Crystal record: KVOTe (Pmm2)

This crystal was built from AgVOSe (Pmm2; itself a randomly generated crystal) by replacing Ag by K, then replacing Se by Te.

The geometry is from PBEsol (VASP, 520 eV cutoff) under symmetry constraints. Single-point runs followed with r2SCAN (VASP) and LDA (GPAW). Values from the machine-learned potential SevenNet-0 follow a separate relaxation.

Computing times, on virtual CPUs of a shared Intel Xeon server
Method | k-points | One run
PBEsol (VASP) | 11×8×6 | not given
LDA (GPAW) | 11×8×6 | 2.5 min on 4 CPUs
r2SCAN (VASP) | 11×8×6 | not given
HSE06 (VASP) | 6×5×4 | not given
SevenNet-0 | n/a | under 1 s on 1 CPU
One run is the wall time to compute the 4-atom cell from scratch, at fixed geometry with those k-points, plus any analysis of its bands, orbitals and charges, which differs between methods.

The Fermi velocity is from interpolated bands, which at times puts it 10 to 20% too low. The density of states is a broadened average over interpolated bands, and can be 20% or more from the value at the Fermi level itself. Bulk KVOTe was computed with parallel spins. At its relaxed geometry under PBEsol, the lower of two antiparallel starts ends within 15 meV per magnetic atom, so the true order is left open.

Property | Method and value
Formation energy (eV/atom) | PBEsol gives −1.110
Spin moment per atom (μB) | PBEsol gives 0.59, r2SCAN gives 0.61, LDA gives 0.59
Volume per atom (Å³) | PBEsol gives 25.33, SevenNet-0 gives 27.92
Bulk modulus (GPa) | SevenNet-0 gives 28
Density of states at E_F (states/eV per atom) | PBEsol gives 0.31, r2SCAN gives 0.27, LDA gives 0.36
Mean Fermi velocity (10⁵ m/s) | PBEsol gives 4.0, r2SCAN gives 4.4, LDA gives 3.5

It has no band gap in PBEsol, and the states at the Fermi level are mainly V d.

At 0 K, SevenNet-0 finds it unstable, with imaginary vibration in a supercell of 64 atoms (down to 90i cm⁻¹).

{"space_group": "Pmm2 (No. 25)", "abc_angstrom": [3.364, 4.896, 6.151], "angles": [90, 90, 90], "sites": [["O", "1c", 0.5, 0, 0.8229], ["V", "1a", 0, 0, 0.9494], ["Te", "1b", 0, 0.5, 0.1335], ["K", "1d", 0.5, 0.5, 0.6241]]}